Relaxed structures from a DFT study of Rh(CF3C(O)CC(CF3)O) adsorbed on Rh(211)

They can include metastable forms and reference structures, such as a clean host or a free molecule. Learned potentials proposed many of the starting structures, and made any amorphous part.

A slab (C5F6O2Rh121), relaxed in rev-vdW-DF2 with the first 60 atoms held:
134
Lattice="13.4753 0 0 -2.6951 13.2031 0 0 0 25" pbc="T T F"
Rh 6.738 0 6
Rh -0.27 1.32 6
Rh 6.199 2.641 6
Rh -0.808 3.961 6
Rh 5.66 5.281 6
Rh -1.347 6.601 6
Rh 5.121 7.922 6
Rh -1.887 9.242 6
Rh 4.582 10.562 6
Rh -2.426 11.883 6
Rh 2.156 0.44 6.778
Rh 8.624 1.76 6.778
Rh 1.617 3.081 6.778
Rh 8.085 4.401 6.778
Rh 1.078 5.721 6.778
Rh 7.546 7.042 6.778
Rh 0.539 8.362 6.778
Rh 7.007 9.682 6.778
Rh 0 11.002 6.778
Rh 6.468 12.323 6.778
Rh 11.05 0.88 7.556
Rh 4.043 2.2 7.556
Rh 10.511 3.521 7.556
Rh 3.504 4.841 7.556
Rh 9.972 6.161 7.556
Rh 2.965 7.482 7.556
Rh 9.433 8.802 7.556
Rh 2.426 10.122 7.556
Rh 8.894 11.443 7.556
Rh 1.887 12.763 7.556
Rh 0 0 8.334
Rh 6.468 1.32 8.334
Rh -0.539 2.641 8.334
Rh 5.929 3.961 8.334
Rh -1.078 5.281 8.334
Rh 5.39 6.601 8.334
Rh -1.617 7.922 8.334
Rh 4.851 9.242 8.334
Rh -2.156 10.562 8.334
Rh 4.312 11.883 8.334
Rh 8.894 0.44 9.112
Rh 1.887 1.76 9.112
Rh 8.355 3.081 9.112
Rh 1.347 4.401 9.112
Rh 7.816 5.721 9.112
Rh 0.808 7.042 9.112
Rh 7.277 8.362 9.112
Rh 0.27 9.682 9.112
Rh 6.738 11.002 9.112
Rh -0.269 12.323 9.112
Rh 4.312 0.88 9.89
Rh 10.78 2.2 9.89
Rh 3.773 3.521 9.89
Rh 10.241 4.841 9.89
Rh 3.234 6.161 9.89
Rh 9.702 7.482 9.89
Rh 2.695 8.802 9.89
Rh 9.163 10.122 9.89
Rh 2.156 11.443 9.89
Rh 8.624 12.763 9.89
Rh 6.178 2.637 10.648
Rh 5.639 5.277 10.648
Rh 13.187 1.311 10.658
Rh 12.649 3.958 10.652
Rh 12.111 6.606 10.658
Rh 5.1 7.916 10.654
Rh 11.57 9.243 10.668
Rh 4.561 10.562 10.657
Rh 11.033 11.88 10.651
Rh 4.028 13.198 10.653
Rh 2.123 0.415 11.427
Rh 8.595 1.752 11.391
Rh 1.59 3.065 11.396
Rh 8.053 4.395 11.394
Rh 1.048 5.722 11.391
Rh 7.514 7.037 11.395
Rh 0.506 8.37 11.431
Rh 6.978 9.678 11.394
Rh -0.034 10.998 11.427
Rh 6.447 12.317 11.387
Rh 11.04 0.884 12.178
Rh 4.045 2.183 12.184
Rh 10.51 3.524 12.18
Rh 3.498 4.846 12.171
Rh 9.971 6.158 12.181
Rh 2.96 7.492 12.187
Rh 9.427 8.792 12.174
Rh 2.418 10.125 12.186
Rh 8.885 11.443 12.17
Rh 1.857 12.753 12.188
Rh 0 0.043 13.021
Rh 6.463 1.324 13.017
Rh -0.539 2.649 13.031
Rh 5.933 3.964 13.03
Rh -1.077 5.284 13.037
Rh 5.382 6.593 13.024
Rh -1.607 7.928 13.038
Rh 4.865 9.245 13.018
Rh -2.143 10.53 13.009
Rh 4.321 11.892 13.034
Rh 8.865 0.44 13.685
Rh 1.887 1.776 13.707
Rh 8.342 3.075 13.689
Rh 1.326 4.398 13.69
Rh 7.802 5.724 13.691
Rh 0.8 7.016 13.691
Rh 7.263 8.359 13.69
Rh 6.715 11.004 13.693
Rh 0.279 9.679 13.849
Rh -0.295 12.338 13.977
Rh 4.309 0.943 14.404
Rh 10.712 2.183 14.417
Rh 3.721 3.535 14.405
Rh 10.18 4.827 14.413
Rh 3.191 6.121 14.406
Rh 9.641 7.469 14.418
Rh 2.713 8.749 14.435
Rh 9.092 10.094 14.428
Rh 2.158 11.414 14.428
Rh 8.565 12.774 14.445
Rh 10.821 11.805 15.128
C 0.763 10.65 15.776
C -0.158 11.776 16.098
O 2.15 8.807 16.372
O -1.416 11.504 16.545
C 1.185 9.604 16.648
F 4.347 0.123 16.72
C 0.379 12.874 17.044
F 2.277 0.754 17.066
C 0.601 9.254 18.041
F 0.453 7.913 18.137
F -0.586 9.812 18.307
F 0.485 12.412 18.305
F 1.478 9.643 18.998

A slab (C5F6O2Rh121), relaxed in rev-vdW-DF2 with the first 60 atoms held:
134
Lattice="13.4753 0 0 -2.6951 13.2031 0 0 0 25" pbc="T T F"
Rh 6.738 0 6
Rh -0.27 1.32 6
Rh 6.199 2.641 6
Rh -0.808 3.961 6
Rh 5.66 5.281 6
Rh -1.347 6.601 6
Rh 5.121 7.922 6
Rh -1.887 9.242 6
Rh 4.582 10.562 6
Rh -2.426 11.883 6
Rh 2.156 0.44 6.778
Rh 8.624 1.76 6.778
Rh 1.617 3.081 6.778
Rh 8.085 4.401 6.778
Rh 1.078 5.721 6.778
Rh 7.546 7.042 6.778
Rh 0.539 8.362 6.778
Rh 7.007 9.682 6.778
Rh 0 11.002 6.778
Rh 6.468 12.323 6.778
Rh 11.05 0.88 7.556
Rh 4.043 2.2 7.556
Rh 10.511 3.521 7.556
Rh 3.504 4.841 7.556
Rh 9.972 6.161 7.556
Rh 2.965 7.482 7.556
Rh 9.433 8.802 7.556
Rh 2.426 10.122 7.556
Rh 8.894 11.443 7.556
Rh 1.887 12.763 7.556
Rh 0 0 8.334
Rh 6.468 1.32 8.334
Rh -0.539 2.641 8.334
Rh 5.929 3.961 8.334
Rh -1.078 5.281 8.334
Rh 5.39 6.601 8.334
Rh -1.617 7.922 8.334
Rh 4.851 9.242 8.334
Rh -2.156 10.562 8.334
Rh 4.312 11.883 8.334
Rh 8.894 0.44 9.112
Rh 1.887 1.76 9.112
Rh 8.355 3.081 9.112
Rh 1.347 4.401 9.112
Rh 7.816 5.721 9.112
Rh 0.808 7.042 9.112
Rh 7.277 8.362 9.112
Rh 0.27 9.682 9.112
Rh 6.738 11.002 9.112
Rh -0.269 12.323 9.112
Rh 4.312 0.88 9.89
Rh 10.78 2.2 9.89
Rh 3.773 3.521 9.89
Rh 10.241 4.841 9.89
Rh 3.234 6.161 9.89
Rh 9.702 7.482 9.89
Rh 2.695 8.802 9.89
Rh 9.163 10.122 9.89
Rh 2.156 11.443 9.89
Rh 8.624 12.763 9.89
Rh 4.564 10.559 10.646
Rh 11.032 11.876 10.648
Rh 13.182 1.319 10.657
Rh 6.178 2.639 10.653
Rh 12.647 3.959 10.652
Rh 5.641 5.28 10.663
Rh 12.112 6.595 10.665
Rh 5.097 7.913 10.662
Rh 11.572 9.232 10.656
Rh 4.021 13.201 10.653
Rh 2.125 0.432 11.384
Rh 8.592 1.755 11.397
Rh 1.582 3.081 11.401
Rh 8.053 4.394 11.397
Rh 1.046 5.717 11.429
Rh 7.518 7.033 11.398
Rh 0.518 8.342 11.426
Rh 6.977 9.674 11.394
Rh -0.027 10.987 11.388
Rh 6.434 12.318 11.395
Rh 11.037 0.877 12.179
Rh 4.042 2.21 12.178
Rh 10.502 3.52 12.17
Rh 3.492 4.851 12.194
Rh 9.962 6.163 12.181
Rh 2.958 7.484 12.208
Rh 9.429 8.805 12.182
Rh 2.43 10.115 12.179
Rh 8.892 11.439 12.178
Rh 1.885 12.757 12.17
Rh 6.478 1.324 13.041
Rh 12.943 2.592 13.014
Rh 5.94 3.975 13.037
Rh -1.088 5.329 13.018
Rh 5.352 6.602 13.045
Rh -1.61 7.931 13.04
Rh 4.868 9.244 13.014
Rh 11.317 10.565 13.032
Rh 4.309 11.872 13.021
Rh 10.78 13.193 13.029
Rh 8.881 0.44 13.692
Rh 1.895 1.717 13.683
Rh 8.345 3.08 13.694
Rh 1.361 4.34 13.716
Rh 7.803 5.72 13.697
Rh 7.266 8.354 13.698
Rh 0.248 9.705 13.682
Rh 6.729 11.007 13.694
Rh -0.289 12.316 13.684
Rh 0.78 7.072 13.845
Rh 4.27 0.853 14.405
Rh 10.761 2.194 14.444
Rh 3.784 3.463 14.421
Rh 10.213 4.841 14.445
Rh 9.642 7.467 14.42
Rh 2.717 8.886 14.433
Rh 9.104 10.111 14.414
Rh 2.099 11.468 14.399
Rh 8.565 12.755 14.416
Rh 3.136 6.112 14.575
Rh 12.487 3.945 15.164
O 1.043 4.262 15.812
C 1.523 6.669 15.79
C 1.747 5.331 16.223
O 2.072 8.903 16.399
C 1.442 7.823 16.618
F 3.385 3.952 17.27
C 2.534 4.999 17.491
F -0.435 8.887 17.598
C 0.446 7.88 17.792
F 3.273 6.043 17.923
F -0.255 6.73 17.911
F 1.714 4.624 18.497
F 1.088 8.105 18.957

A slab (C5F6O2Rh121), relaxed in rev-vdW-DF2 with the first 60 atoms held:
134
Lattice="13.4753 0 0 -2.6951 13.2031 0 0 0 25" pbc="T T F"
Rh 6.738 0 6
Rh -0.27 1.32 6
Rh 6.199 2.641 6
Rh -0.808 3.961 6
Rh 5.66 5.281 6
Rh -1.347 6.601 6
Rh 5.121 7.922 6
Rh -1.887 9.242 6
Rh 4.582 10.562 6
Rh -2.426 11.883 6
Rh 2.156 0.44 6.778
Rh 8.624 1.76 6.778
Rh 1.617 3.081 6.778
Rh 8.085 4.401 6.778
Rh 1.078 5.721 6.778
Rh 7.546 7.042 6.778
Rh 0.539 8.362 6.778
Rh 7.007 9.682 6.778
Rh 0 11.002 6.778
Rh 6.468 12.323 6.778
Rh 11.05 0.88 7.556
Rh 4.043 2.2 7.556
Rh 10.511 3.521 7.556
Rh 3.504 4.841 7.556
Rh 9.972 6.161 7.556
Rh 2.965 7.482 7.556
Rh 9.433 8.802 7.556
Rh 2.426 10.122 7.556
Rh 8.894 11.443 7.556
Rh 1.887 12.763 7.556
Rh 0 0 8.334
Rh 6.468 1.32 8.334
Rh -0.539 2.641 8.334
Rh 5.929 3.961 8.334
Rh -1.078 5.281 8.334
Rh 5.39 6.601 8.334
Rh -1.617 7.922 8.334
Rh 4.851 9.242 8.334
Rh -2.156 10.562 8.334
Rh 4.312 11.883 8.334
Rh 8.894 0.44 9.112
Rh 1.887 1.76 9.112
Rh 8.355 3.081 9.112
Rh 1.347 4.401 9.112
Rh 7.816 5.721 9.112
Rh 0.808 7.042 9.112
Rh 7.277 8.362 9.112
Rh 0.27 9.682 9.112
Rh 6.738 11.002 9.112
Rh -0.269 12.323 9.112
Rh 4.312 0.88 9.89
Rh 10.78 2.2 9.89
Rh 3.773 3.521 9.89
Rh 10.241 4.841 9.89
Rh 3.234 6.161 9.89
Rh 9.702 7.482 9.89
Rh 2.695 8.802 9.89
Rh 9.163 10.122 9.89
Rh 2.156 11.443 9.89
Rh 8.624 12.763 9.89
Rh 6.187 2.641 10.65
Rh 12.64 3.965 10.637
Rh 5.651 5.278 10.643
Rh 12.099 6.611 10.638
Rh 5.103 7.916 10.649
Rh 11.564 9.245 10.649
Rh 4.563 10.558 10.649
Rh 13.187 1.308 10.663
Rh 11.024 11.891 10.674
Rh 4.024 13.2 10.652
Rh 2.109 0.434 11.415
Rh 8.597 1.754 11.397
Rh 1.591 3.069 11.393
Rh 8.059 4.389 11.4
Rh 1.039 5.716 11.396
Rh 7.52 7.028 11.399
Rh 0.505 8.354 11.394
Rh 6.975 9.674 11.396
Rh -0.04 11.004 11.394
Rh 6.438 12.315 11.402
Rh 11.052 0.862 12.17
Rh 4.011 2.197 12.187
Rh 10.502 3.508 12.185
Rh 3.493 4.835 12.178
Rh 9.974 6.147 12.188
Rh 2.961 7.479 12.175
Rh 9.428 8.805 12.182
Rh 2.419 10.122 12.169
Rh 8.898 11.448 12.195
Rh 1.879 12.769 12.171
Rh -0.529 2.656 12.937
Rh 6.468 1.333 13.034
Rh 5.923 3.971 13.024
Rh -1.072 5.315 13.04
Rh 5.377 6.601 13.026
Rh -1.618 7.932 13.03
Rh 4.835 9.225 13.024
Rh -2.157 10.567 13.029
Rh 4.301 11.873 13.028
Rh 13.47 0.009 13.332
Rh 8.841 0.439 13.678
Rh 8.341 3.08 13.694
Rh 1.327 4.424 13.728
Rh 7.815 5.704 13.702
Rh 0.797 7.056 13.707
Rh 7.257 8.345 13.69
Rh 0.261 9.679 13.694
Rh 6.682 10.975 13.697
Rh -0.248 12.296 13.693
Rh 1.881 1.79 13.759
Rh 4.305 0.877 14.411
Rh 3.749 3.537 14.42
Rh 10.247 4.832 14.442
Rh 3.178 6.161 14.414
Rh 9.64 7.466 14.415
Rh 2.643 8.797 14.412
Rh 9.082 10.086 14.416
Rh 2.12 11.428 14.409
Rh 10.801 2.176 14.493
Rh 8.464 12.702 14.482
Rh 12.64 3.895 15.196
C -0.003 0.7 15.43
O 0.808 1.801 15.484
C 12.001 0.881 15.623
F -0.855 12.604 16.327
C 11.4 1.858 16.531
F 10.639 11.707 16.506
C -2.178 12.892 16.489
O 12.077 2.942 16.884
F 9.578 0.4 17.093
C 10.272 1.492 17.497
F 9.397 2.51 17.646
F 0.388 0.229 17.722
F 10.787 1.214 18.718

A slab (C5F6O2Rh121), relaxed in rev-vdW-DF2 with the first 60 atoms held:
134
Lattice="13.4753 0 0 -2.6951 13.2031 0 0 0 25" pbc="T T F"
Rh 6.738 0 6
Rh -0.27 1.32 6
Rh 6.199 2.641 6
Rh -0.808 3.961 6
Rh 5.66 5.281 6
Rh -1.347 6.601 6
Rh 5.121 7.922 6
Rh -1.887 9.242 6
Rh 4.582 10.562 6
Rh -2.426 11.883 6
Rh 2.156 0.44 6.778
Rh 8.624 1.76 6.778
Rh 1.617 3.081 6.778
Rh 8.085 4.401 6.778
Rh 1.078 5.721 6.778
Rh 7.546 7.042 6.778
Rh 0.539 8.362 6.778
Rh 7.007 9.682 6.778
Rh 0 11.002 6.778
Rh 6.468 12.323 6.778
Rh 11.05 0.88 7.556
Rh 4.043 2.2 7.556
Rh 10.511 3.521 7.556
Rh 3.504 4.841 7.556
Rh 9.972 6.161 7.556
Rh 2.965 7.482 7.556
Rh 9.433 8.802 7.556
Rh 2.426 10.122 7.556
Rh 8.894 11.443 7.556
Rh 1.887 12.763 7.556
Rh 0 0 8.334
Rh 6.468 1.32 8.334
Rh -0.539 2.641 8.334
Rh 5.929 3.961 8.334
Rh -1.078 5.281 8.334
Rh 5.39 6.601 8.334
Rh -1.617 7.922 8.334
Rh 4.851 9.242 8.334
Rh -2.156 10.562 8.334
Rh 4.312 11.883 8.334
Rh 8.894 0.44 9.112
Rh 1.887 1.76 9.112
Rh 8.355 3.081 9.112
Rh 1.347 4.401 9.112
Rh 7.816 5.721 9.112
Rh 0.808 7.042 9.112
Rh 7.277 8.362 9.112
Rh 0.27 9.682 9.112
Rh 6.738 11.002 9.112
Rh -0.269 12.323 9.112
Rh 4.312 0.88 9.89
Rh 10.78 2.2 9.89
Rh 3.773 3.521 9.89
Rh 10.241 4.841 9.89
Rh 3.234 6.161 9.89
Rh 9.702 7.482 9.89
Rh 2.695 8.802 9.89
Rh 9.163 10.122 9.89
Rh 2.156 11.443 9.89
Rh 8.624 12.763 9.89
Rh 13.182 1.313 10.648
Rh 12.646 3.96 10.649
Rh 4.564 10.559 10.646
Rh 6.176 2.639 10.656
Rh 5.642 5.279 10.66
Rh 12.109 6.595 10.666
Rh 5.098 7.913 10.66
Rh 11.574 9.232 10.659
Rh 11.032 11.874 10.65
Rh 4.021 13.201 10.653
Rh 2.125 0.432 11.389
Rh 8.591 1.756 11.396
Rh 1.583 3.078 11.387
Rh 8.053 4.394 11.398
Rh 1.044 5.731 11.406
Rh 7.516 7.032 11.398
Rh 0.516 8.342 11.435
Rh 6.98 9.675 11.393
Rh -0.027 10.987 11.39
Rh 6.434 12.318 11.393
Rh 11.038 0.877 12.176
Rh 4.04 2.211 12.184
Rh 10.503 3.522 12.168
Rh 3.481 4.85 12.198
Rh 9.963 6.163 12.181
Rh 2.953 7.481 12.207
Rh 9.431 8.804 12.184
Rh 2.429 10.119 12.181
Rh 8.893 11.44 12.179
Rh 1.883 12.76 12.174
Rh 6.476 1.326 13.042
Rh -0.523 2.594 12.998
Rh 5.932 3.974 13.041
Rh -1.075 5.326 13.028
Rh 5.361 6.603 13.044
Rh -1.606 7.924 13.042
Rh 4.872 9.246 13.009
Rh -2.155 10.566 13.035
Rh 4.31 11.875 13.022
Rh 10.78 13.197 13.028
Rh 8.879 0.439 13.69
Rh 1.889 1.735 13.697
Rh 8.351 3.079 13.696
Rh 1.329 4.357 13.674
Rh 7.806 5.719 13.698
Rh 7.267 8.354 13.698
Rh 0.251 9.705 13.689
Rh 6.73 11.008 13.693
Rh -0.29 12.319 13.688
Rh 0.79 7.051 13.891
Rh 4.263 0.864 14.41
Rh 10.771 2.199 14.436
Rh 3.731 3.49 14.423
Rh 10.209 4.838 14.442
Rh 9.644 7.468 14.421
Rh 2.72 8.868 14.412
Rh 9.106 10.112 14.413
Rh 2.099 11.471 14.402
Rh 8.563 12.756 14.417
Rh 3.145 6.127 14.521
Rh 12.548 3.927 15.149
C 1.542 6.55 15.869
O 2.19 8.813 16.364
O 0.467 4.424 16.496
C 1.389 5.299 16.57
C 1.541 7.751 16.639
F 3.058 3.759 17.323
C 2.426 4.921 17.659
F -0.13 9.016 17.748
F 3.372 5.867 17.832
C 0.651 7.923 17.888
F -0.159 6.862 18.1
F 1.82 4.716 18.843
F 1.412 8.091 18.992

A slab (C5F6O2Rh121), relaxed in rev-vdW-DF2 with the first 60 atoms held:
134
Lattice="13.4753 0 0 -2.6951 13.2031 0 0 0 25" pbc="T T F"
Rh 6.738 0 6
Rh -0.27 1.32 6
Rh 6.199 2.641 6
Rh -0.808 3.961 6
Rh 5.66 5.281 6
Rh -1.347 6.601 6
Rh 5.121 7.922 6
Rh -1.887 9.242 6
Rh 4.582 10.562 6
Rh -2.426 11.883 6
Rh 2.156 0.44 6.778
Rh 8.624 1.76 6.778
Rh 1.617 3.081 6.778
Rh 8.085 4.401 6.778
Rh 1.078 5.721 6.778
Rh 7.546 7.042 6.778
Rh 0.539 8.362 6.778
Rh 7.007 9.682 6.778
Rh 0 11.002 6.778
Rh 6.468 12.323 6.778
Rh 11.05 0.88 7.556
Rh 4.043 2.2 7.556
Rh 10.511 3.521 7.556
Rh 3.504 4.841 7.556
Rh 9.972 6.161 7.556
Rh 2.965 7.482 7.556
Rh 9.433 8.802 7.556
Rh 2.426 10.122 7.556
Rh 8.894 11.443 7.556
Rh 1.887 12.763 7.556
Rh 0 0 8.334
Rh 6.468 1.32 8.334
Rh -0.539 2.641 8.334
Rh 5.929 3.961 8.334
Rh -1.078 5.281 8.334
Rh 5.39 6.601 8.334
Rh -1.617 7.922 8.334
Rh 4.851 9.242 8.334
Rh -2.156 10.562 8.334
Rh 4.312 11.883 8.334
Rh 8.894 0.44 9.112
Rh 1.887 1.76 9.112
Rh 8.355 3.081 9.112
Rh 1.347 4.401 9.112
Rh 7.816 5.721 9.112
Rh 0.808 7.042 9.112
Rh 7.277 8.362 9.112
Rh 0.27 9.682 9.112
Rh 6.738 11.002 9.112
Rh -0.269 12.323 9.112
Rh 4.312 0.88 9.89
Rh 10.78 2.2 9.89
Rh 3.773 3.521 9.89
Rh 10.241 4.841 9.89
Rh 3.234 6.161 9.89
Rh 9.702 7.482 9.89
Rh 2.695 8.802 9.89
Rh 9.163 10.122 9.89
Rh 2.156 11.443 9.89
Rh 8.624 12.763 9.89
Rh 5.648 5.28 10.648
Rh 12.102 6.605 10.639
Rh 11.03 11.877 10.65
Rh 13.187 1.318 10.657
Rh 6.182 2.638 10.655
Rh 12.64 3.966 10.651
Rh 5.106 7.92 10.652
Rh 11.566 9.238 10.652
Rh 4.565 10.56 10.653
Rh 4.024 13.199 10.655
Rh 2.124 0.435 11.398
Rh 8.596 1.739 11.428
Rh 1.592 3.078 11.387
Rh 8.06 4.388 11.396
Rh 1.036 5.713 11.405
Rh 7.522 7.034 11.4
Rh 0.509 8.351 11.397
Rh 6.979 9.687 11.402
Rh -0.034 10.994 11.393
Rh 6.431 12.33 11.429
Rh 11.046 0.87 12.171
Rh 4.047 2.202 12.181
Rh 10.5 3.509 12.183
Rh 3.489 4.84 12.182
Rh 9.979 6.147 12.187
Rh 2.967 7.482 12.181
Rh 9.432 8.811 12.185
Rh 2.421 10.119 12.176
Rh 8.888 11.449 12.184
Rh 1.88 12.762 12.176
Rh 0.009 0.005 13.018
Rh 6.46 1.328 13.027
Rh -0.517 2.627 12.98
Rh 5.919 3.985 13.035
Rh 5.377 6.611 13.029
Rh -1.611 7.921 13.026
Rh 4.858 9.244 13.036
Rh -2.154 10.567 13.034
Rh 4.294 11.867 13.021
Rh -1.066 5.301 13.082
Rh 1.894 1.751 13.703
Rh 8.309 3.11 13.686
Rh 1.332 4.386 13.747
Rh 7.81 5.725 13.699
Rh 0.806 7.051 13.709
Rh 7.274 8.358 13.698
Rh 0.256 9.684 13.696
Rh 6.737 11.003 13.699
Rh -0.28 12.316 13.696
Rh 8.857 0.431 13.769
Rh 4.266 0.862 14.418
Rh 3.724 3.509 14.418
Rh 10.231 4.836 14.443
Rh 3.176 6.148 14.418
Rh 9.65 7.472 14.417
Rh 2.642 8.797 14.416
Rh 9.117 10.118 14.418
Rh 2.102 11.431 14.416
Rh 10.668 2.215 14.481
Rh 8.68 12.762 14.486
Rh 12.587 3.816 15.183
O 8.691 0.536 15.816
C 11.094 0.891 16.016
C 9.718 1.196 16.301
O 12.946 2.326 16.59
C 12.288 1.259 16.738
F 8.31 2.905 17.188
F -2.158 12.874 17.179
C 9.323 2.068 17.502
C 12.912 0.249 17.721
F 10.355 2.821 17.957
F 9.342 12.474 18.038
F 8.91 1.286 18.525
F 13.285 0.866 18.858
